Relaxed structures: P-6m2 WN(10-12) on Fm-3m Au(100)

1 cell of WN(10-12) on 2 of Au(100), with [1-210] along [011]; the film is strained by +2.2% and +1.8% in the plane and −1.8% along its normal. The learned potential PET-MAD placed the film on the substrate, for up to three pairs of terminations. DFT then relaxed up to 6 Å on each side of the interface, with the rest of the substrate held and the rest of the film rigid, and the same atoms of each slab alone.

The interface (12 Au, 10 N and 10 W atoms), relaxed in r2SCAN+rVV10:
32
Lattice="2.9074 0 0 0 5.8147 0 0 0 38.4" pbc="T T F"
Au 1.456 1.448 7.33
Au 1.456 4.355 7.33
Au 0.001 2.9 9.367
Au 0.001 5.807 9.367
Au 1.46 1.457 11.435
Au 1.46 4.364 11.435
Au 0.002 2.909 13.467
Au 0.003 5.794 13.493
Au 1.452 1.482 15.496
Au 1.448 4.285 15.583
Au 2.9 5.808 17.468
Au 2.889 2.985 17.834
W 1.44 1.229 19.512
N 2.873 5.488 20.379
W 2.87 3.352 20.63
N 1.421 1.945 21.495
W 1.421 5.522 21.877
N 2.875 4.088 22.733
W 2.875 1.928 23.101
N 1.422 0.471 23.896
W 1.422 4.045 24.336
N 2.876 2.621 25.141
W 2.875 0.424 25.545
N 1.423 4.784 26.346
W 1.423 2.549 26.755
N 2.877 1.107 27.608
W 2.877 4.776 27.944
N 1.425 3.337 28.683
W 1.423 1.053 29.279
N 2.877 5.45 29.898
W 2.874 3.308 30.311
N 1.422 2.207 31.023

The strained slab of P-6m2 WN(10-12) alone (10 N and 10 W atoms), relaxed in r2SCAN+rVV10:
20
Lattice="2.9074 0 0 0 5.8147 0 0 0 25.6" pbc="T T F"
W 1.406 1.186 7.164
N 2.862 5.393 7.75
W 2.863 3.355 8.134
N 1.409 2.057 8.964
W 1.41 5.465 9.3
N 2.864 4.068 10.227
W 2.863 1.906 10.584
N 1.41 0.421 11.357
W 1.412 4.013 11.809
N 2.865 2.599 12.614
W 2.864 0.402 13.019
N 1.412 4.763 13.819
W 1.411 2.527 14.228
N 2.865 1.085 15.082
W 2.866 4.754 15.417
N 1.413 3.315 16.157
W 1.411 1.031 16.752
N 2.865 5.429 17.372
W 2.862 3.286 17.784
N 1.41 2.185 18.496
